Relaxed structures: In0.1875Ga0.8125As/In0.5625Ga0.4375As on InP(001)

Each layer is strained to the substrate's lattice, and an alloy is one quasirandom cell.

A superlattice of the two layers (As48Ga31In17), relaxed in r2SCAN:
96
Lattice="8.3226 0 0 0 8.3226 0 0 0 34.4858" pbc="T T T"
In 8.312 8.302 0.647
Ga 4.174 4.173 0.659
Ga 8.309 4.175 0.682
Ga 4.177 8.308 0.671
As 2.104 4.161 2.035
As 2.185 -0.001 2.098
As 6.218 4.178 2.065
As 6.141 8.305 2.128
Ga 2.133 2.093 3.435
Ga 6.191 2.093 3.44
Ga 2.134 6.229 3.438
Ga 6.19 6.228 3.466
As 0.002 2.079 4.698
As 0.007 6.243 4.707
As 4.16 2.089 4.895
As 4.155 6.232 4.904
In 0.003 0.002 6.274
Ga 4.159 0.001 6.292
In 0.003 4.159 6.271
Ga 4.159 4.159 6.279
As 2.186 4.16 7.736
As 6.137 4.161 7.733
As 2.172 0.001 7.761
As 6.151 0 7.757
Ga 2.134 2.095 9.106
Ga 6.189 2.095 9.106
Ga 2.134 6.227 9.107
Ga 6.189 6.227 9.107
As 0.002 2.161 10.391
As 0.001 6.161 10.397
As 4.159 2.079 10.537
As 4.161 6.244 10.543
Ga 0.002 4.158 11.839
In 0.003 0.003 11.892
Ga 4.159 0.003 11.909
Ga 4.16 4.159 11.897
As 2.073 4.159 13.249
As 6.251 4.154 13.237
As 2.186 0.003 13.365
As 6.138 0.009 13.352
Ga 6.212 6.211 14.635
Ga 2.113 2.113 14.679
Ga 6.211 2.114 14.672
Ga 2.115 6.21 14.665
As 8.308 6.254 15.938
As 8.321 2.066 15.976
As 4.164 2.187 16.095
As 4.183 6.139 16.059
Ga 4.183 4.182 17.548
In 8.301 4.175 17.507
In 4.182 8.31 17.565
In 8.297 8.304 17.562
As 2.165 4.242 18.952
As 6.159 4.16 19.031
As 2.077 8.231 19.112
As 6.239 0.01 19.19
In 2.09 2.13 20.508
Ga 6.225 2.14 20.491
Ga 2.092 6.181 20.457
Ga 6.227 6.192 20.463
As 4.161 6.149 21.838
As 8.318 6.138 21.819
As 8.207 2.185 21.943
As 4.271 2.178 21.964
Ga 4.196 4.204 23.349
Ga 8.283 4.202 23.345
In 4.197 8.285 23.364
In 8.278 8.284 23.366
As 2.08 4.17 24.662
As 6.239 4.268 24.78
As 2.087 0.009 24.87
As 6.226 8.219 24.987
In 2.104 2.153 26.349
In 2.102 6.186 26.344
Ga 6.228 6.183 26.342
In 6.224 2.14 26.355
As 4.274 6.134 27.847
As 8.216 6.214 27.766
As 0.004 2.091 27.892
As 4.165 2.193 27.973
Ga 4.208 4.205 29.382
In 8.286 4.196 29.412
In 4.203 8.285 29.382
In 8.277 8.272 29.385
As 2.196 4.277 30.796
As 6.133 4.167 30.928
As 2.079 8.199 30.904
As 6.24 8.322 31.035
In 2.112 2.111 32.281
Ga 6.201 2.118 32.344
Ga 2.122 6.199 32.322
Ga 6.208 6.208 32.348
As 8.238 2.193 33.721
As 0.008 6.123 33.655
As 4.237 2.077 33.822
As 4.16 6.242 33.759
